Relaxed surfaces of HfTa3N6 (P21/m)

Miller indices refer to the conventional cell with roughly a = 8.6 Å, b = 3.1 Å, c = 8.7 Å, beta = 108.0°. A slab's termination, or an adsorbate's site, needn't be the most stable one. Unless it was free, the lattice is the bulk crystal's, which may come from another functional.

A (30-1) slab with OH added as an adsorbate (1 H, 12 Hf, 72 N, 1 O and 36 Ta atoms), relaxed in RPBE with the first 60 atoms held:
122
Lattice="6.2093 0 0 0 25.0922 0 0 0 23.2626" pbc="T T F"
N 2.318 6.666 6.398
N 5.423 6.666 6.398
N 0.766 3.728 6.466
N 3.871 3.728 6.466
N 2.318 12.494 6.633
N 5.423 12.494 6.633
N 2.318 16.761 6.559
N 5.423 16.761 6.559
N 2.318 0.858 6.667
N 5.423 0.858 6.667
N 0.766 9.645 6.958
N 3.871 9.645 6.958
Ta 0.766 5.665 7.201
Ta 3.871 5.665 7.201
Ta 0.766 11.621 7.328
Ta 3.871 11.621 7.328
N 0.766 23.045 7.309
N 3.871 23.045 7.309
Ta 2.318 2.77 7.369
Ta 5.423 2.77 7.369
Hf 0.766 15.729 7.427
Hf 3.871 15.729 7.427
N 0.766 20.181 7.457
N 3.871 20.181 7.457
Ta 2.318 8.422 7.567
Ta 5.423 8.422 7.567
Hf 2.318 18.528 7.722
Hf 5.423 18.528 7.722
Ta 2.318 21.685 7.675
Ta 5.423 21.685 7.675
Ta 0.766 25.08 7.694
Ta 3.871 25.08 7.694
N 2.318 4.739 8.533
N 5.423 4.739 8.533
N 0.766 7.309 8.529
N 3.871 7.309 8.529
N 0.766 1.96 8.727
N 3.871 1.96 8.727
N 0.766 17.267 8.808
N 3.871 17.267 8.808
N 2.318 14.767 8.917
N 5.423 14.767 8.917
N 2.318 24.724 9.242
N 5.423 24.724 9.242
N 0.766 11.963 9.325
N 3.871 11.963 9.325
N 2.318 9.316 9.539
N 5.423 9.316 9.539
N 2.318 21.816 9.653
N 5.423 21.816 9.653
N 2.318 19.096 9.86
N 5.423 19.096 9.86
Ta 0.766 14.031 10.171
Ta 3.871 14.031 10.171
Ta 2.318 17.014 10.317
Ta 5.423 17.014 10.317
Ta 0.766 20.328 10.292
Ta 3.871 20.328 10.292
Hf 0.766 23.558 10.378
Hf 3.871 23.558 10.378
Hf 2.304 1.606 10.417
Hf 5.437 1.603 10.405
Ta 0.766 8.127 10.435
Ta 3.87 8.097 10.418
Ta 2.275 4.768 10.469
Ta 5.466 4.771 10.472
Ta 2.319 11.097 10.584
Ta 5.422 11.097 10.585
N 3.868 6.018 10.867
N 0.768 6.055 10.87
N 0.763 3.323 11.075
N 3.872 3.293 11.07
N 0.766 15.807 11.213
N 3.871 15.807 11.213
N 2.319 13.158 11.43
N 5.423 13.158 11.43
N 0.763 0.384 11.501
N 3.874 0.371 11.496
N 0.766 10.36 11.831
N 3.871 10.372 11.84
N 2.321 7.866 11.927
N 5.421 7.866 11.926
N 5.424 23.148 12.027
N 2.318 23.151 12.026
N 2.319 17.814 12.222
N 5.423 17.814 12.222
N 0.766 20.383 12.22
N 3.871 20.383 12.221
Ta 2.322 0.022 13.04
Ta 5.42 0.028 13.041
Ta 3.871 3.421 13.032
Hf 0.766 6.598 13.015
Hf 3.87 6.579 12.991
N 2.334 4.95 13.239
N 5.406 4.953 13.22
Ta 0.766 16.695 13.184
Ta 3.871 16.696 13.184
N 2.344 2.055 13.308
N 5.396 2.059 13.342
Hf 2.322 9.392 13.323
Hf 5.42 9.392 13.323
Ta 0.768 3.477 13.446
Ta 2.318 13.497 13.426
Ta 5.423 13.498 13.426
Ta 0.765 22.345 13.386
Ta 3.872 22.342 13.388
Ta 2.318 19.452 13.552
Ta 5.423 19.451 13.551
N 2.318 15.476 13.793
N 5.423 15.476 13.793
N 0.766 12.623 14.121
N 3.871 12.626 14.122
N 0.766 24.261 14.079
N 3.871 24.259 14.082
N 0.766 8.357 14.18
N 3.871 8.354 14.176
N 2.319 21.388 14.291
N 5.423 21.388 14.293
N 0.766 18.452 14.354
N 3.871 18.453 14.354
O 0.775 3.53 15.371
H 0.584 2.861 16.043

A (30-1) slab with OH added as an adsorbate (1 H, 12 Hf, 72 N, 1 O and 36 Ta atoms), relaxed in RPBE with the first 60 atoms held:
122
Lattice="6.2093 0 0 0 25.0922 0 0 0 23.2626" pbc="T T F"
N 2.318 6.666 6.398
N 5.423 6.666 6.398
N 0.766 3.728 6.466
N 3.871 3.728 6.466
N 2.318 12.494 6.633
N 5.423 12.494 6.633
N 2.318 16.761 6.559
N 5.423 16.761 6.559
N 2.318 0.858 6.667
N 5.423 0.858 6.667
N 0.766 9.645 6.958
N 3.871 9.645 6.958
Ta 0.766 5.665 7.201
Ta 3.871 5.665 7.201
Ta 0.766 11.621 7.328
Ta 3.871 11.621 7.328
N 0.766 23.045 7.309
N 3.871 23.045 7.309
Ta 2.318 2.77 7.369
Ta 5.423 2.77 7.369
Hf 0.766 15.729 7.427
Hf 3.871 15.729 7.427
N 0.766 20.181 7.457
N 3.871 20.181 7.457
Ta 2.318 8.422 7.567
Ta 5.423 8.422 7.567
Hf 2.318 18.528 7.722
Hf 5.423 18.528 7.722
Ta 2.318 21.685 7.675
Ta 5.423 21.685 7.675
Ta 0.766 25.08 7.694
Ta 3.871 25.08 7.694
N 2.318 4.739 8.533
N 5.423 4.739 8.533
N 0.766 7.309 8.529
N 3.871 7.309 8.529
N 0.766 1.96 8.727
N 3.871 1.96 8.727
N 0.766 17.267 8.808
N 3.871 17.267 8.808
N 2.318 14.767 8.917
N 5.423 14.767 8.917
N 2.318 24.724 9.242
N 5.423 24.724 9.242
N 0.766 11.963 9.325
N 3.871 11.963 9.325
N 2.318 9.316 9.539
N 5.423 9.316 9.539
N 2.318 21.816 9.653
N 5.423 21.816 9.653
N 2.318 19.096 9.86
N 5.423 19.096 9.86
Ta 0.766 14.031 10.171
Ta 3.871 14.031 10.171
Ta 2.318 17.014 10.317
Ta 5.423 17.014 10.317
Ta 0.766 20.328 10.292
Ta 3.871 20.328 10.292
Hf 0.766 23.558 10.378
Hf 3.871 23.558 10.378
Hf 2.318 1.556 10.371
Hf 5.423 1.556 10.371
Ta 2.326 4.765 10.454
Ta 5.418 4.765 10.453
Ta 0.766 8.109 10.456
Ta 3.871 8.102 10.451
Ta 2.313 11.059 10.633
Ta 5.409 11.058 10.636
N 0.768 6.004 10.818
N 3.872 6.01 10.878
N 0.767 3.276 11.095
N 3.872 3.278 11.094
N 0.766 15.808 11.224
N 3.871 15.808 11.223
N 2.308 13.157 11.419
N 5.432 13.156 11.419
N 0.766 0.391 11.51
N 3.871 0.392 11.511
N 0.762 10.319 11.775
N 3.866 10.402 11.841
N 2.329 7.856 11.954
N 5.416 7.855 11.954
N 2.319 23.163 12.027
N 5.423 23.163 12.027
N 2.315 17.867 12.204
N 5.426 17.867 12.204
N 0.767 20.423 12.22
N 3.871 20.421 12.22
Hf 0.769 6.445 12.957
Hf 3.874 6.592 13.016
Ta 2.321 0.034 13.062
Ta 5.424 0.034 13.062
Ta 0.767 3.374 13.07
Ta 3.872 3.413 13.067
Ta 0.766 16.781 13.187
Ta 3.871 16.78 13.188
N 2.335 4.883 13.254
N 5.41 4.883 13.255
Ta 2.339 13.655 13.397
Ta 5.403 13.654 13.397
Ta 0.767 22.364 13.385
Ta 3.872 22.364 13.384
N 2.321 2.051 13.457
N 5.423 2.051 13.457
Ta 2.318 19.502 13.543
Ta 5.423 19.502 13.543
Hf 2.248 9.298 13.559
Hf 5.513 9.292 13.565
N 2.325 15.601 13.818
N 5.417 15.6 13.818
N 3.87 12.798 14.141
N 0.767 24.273 14.091
N 3.872 24.272 14.092
N 0.771 7.994 14.22
N 0.766 12.99 14.223
N 3.875 8.315 14.287
N 2.319 21.419 14.301
N 5.424 21.419 14.301
N 0.766 18.509 14.356
N 3.871 18.51 14.355
O 0.777 10.459 14.642
H 0.773 11.464 14.622

A (30-1) slab (12 Hf, 72 N and 36 Ta atoms), relaxed in RPBE with the first 60 atoms held:
120
Lattice="6.2093 0 0 0 25.0922 0 0 0 23.2626" pbc="T T F"
N 2.318 6.666 6.398
N 5.423 6.666 6.398
N 0.766 3.728 6.466
N 3.871 3.728 6.466
N 2.318 12.494 6.633
N 5.423 12.494 6.633
N 2.318 16.761 6.559
N 5.423 16.761 6.559
N 2.318 0.858 6.667
N 5.423 0.858 6.667
N 0.766 9.645 6.958
N 3.871 9.645 6.958
Ta 0.766 5.665 7.201
Ta 3.871 5.665 7.201
Ta 0.766 11.621 7.328
Ta 3.871 11.621 7.328
N 0.766 23.045 7.309
N 3.871 23.045 7.309
Ta 2.318 2.77 7.369
Ta 5.423 2.77 7.369
Hf 0.766 15.729 7.427
Hf 3.871 15.729 7.427
N 0.766 20.181 7.457
N 3.871 20.181 7.457
Ta 2.318 8.422 7.567
Ta 5.423 8.422 7.567
Hf 2.318 18.528 7.722
Hf 5.423 18.528 7.722
Ta 2.318 21.685 7.675
Ta 5.423 21.685 7.675
Ta 0.766 25.08 7.694
Ta 3.871 25.08 7.694
N 2.318 4.739 8.533
N 5.423 4.739 8.533
N 0.766 7.309 8.529
N 3.871 7.309 8.529
N 0.766 1.96 8.727
N 3.871 1.96 8.727
N 0.766 17.267 8.808
N 3.871 17.267 8.808
N 2.318 14.767 8.917
N 5.423 14.767 8.917
N 2.318 24.724 9.242
N 5.423 24.724 9.242
N 0.766 11.963 9.325
N 3.871 11.963 9.325
N 2.318 9.316 9.539
N 5.423 9.316 9.539
N 2.318 21.816 9.653
N 5.423 21.816 9.653
N 2.318 19.096 9.86
N 5.423 19.096 9.86
Ta 0.766 14.031 10.171
Ta 3.871 14.031 10.171
Ta 2.318 17.014 10.317
Ta 5.423 17.014 10.317
Ta 0.766 20.328 10.292
Ta 3.871 20.328 10.292
Hf 0.766 23.558 10.378
Hf 3.871 23.558 10.378
Hf 2.318 1.565 10.378
Hf 5.423 1.565 10.371
Ta 0.766 8.108 10.434
Ta 3.871 8.107 10.434
Ta 2.318 4.791 10.46
Ta 5.423 4.793 10.46
Ta 2.318 11.092 10.582
Ta 5.423 11.092 10.582
N 0.767 6.025 10.891
N 3.87 6.024 10.89
N 0.765 3.306 11.101
N 3.871 3.306 11.101
N 0.766 15.807 11.213
N 3.871 15.807 11.213
N 2.318 13.156 11.429
N 5.423 13.156 11.429
N 0.764 0.399 11.511
N 3.872 0.399 11.511
N 0.766 10.357 11.841
N 3.871 10.358 11.841
N 2.318 7.856 11.942
N 5.423 7.855 11.942
N 2.319 23.165 12.025
N 5.422 23.162 12.025
N 2.318 17.814 12.222
N 5.423 17.814 12.222
N 0.766 20.383 12.219
N 3.871 20.382 12.219
Hf 0.766 6.595 13.031
Hf 3.87 6.595 13.03
Ta 2.318 0.04 13.061
Ta 5.423 0.047 13.058
Ta 0.765 3.437 13.078
Ta 3.871 3.439 13.078
Ta 0.766 16.699 13.185
Ta 3.871 16.698 13.184
N 2.318 4.941 13.298
N 5.423 4.942 13.293
Hf 2.32 9.395 13.322
Hf 5.424 9.395 13.322
N 2.319 2.077 13.436
Ta 2.318 13.5 13.425
Ta 5.423 13.5 13.425
Ta 0.765 22.352 13.382
Ta 3.871 22.354 13.381
N 5.422 2.079 13.452
Ta 2.318 19.457 13.55
Ta 5.423 19.456 13.55
N 2.318 15.478 13.792
N 5.423 15.478 13.792
N 0.766 12.627 14.12
N 3.871 12.627 14.12
N 0.766 24.264 14.085
N 3.871 24.264 14.085
N 0.767 8.359 14.193
N 3.872 8.36 14.193
N 2.318 21.395 14.285
N 5.423 21.394 14.286
N 0.766 18.456 14.353
N 3.871 18.455 14.353
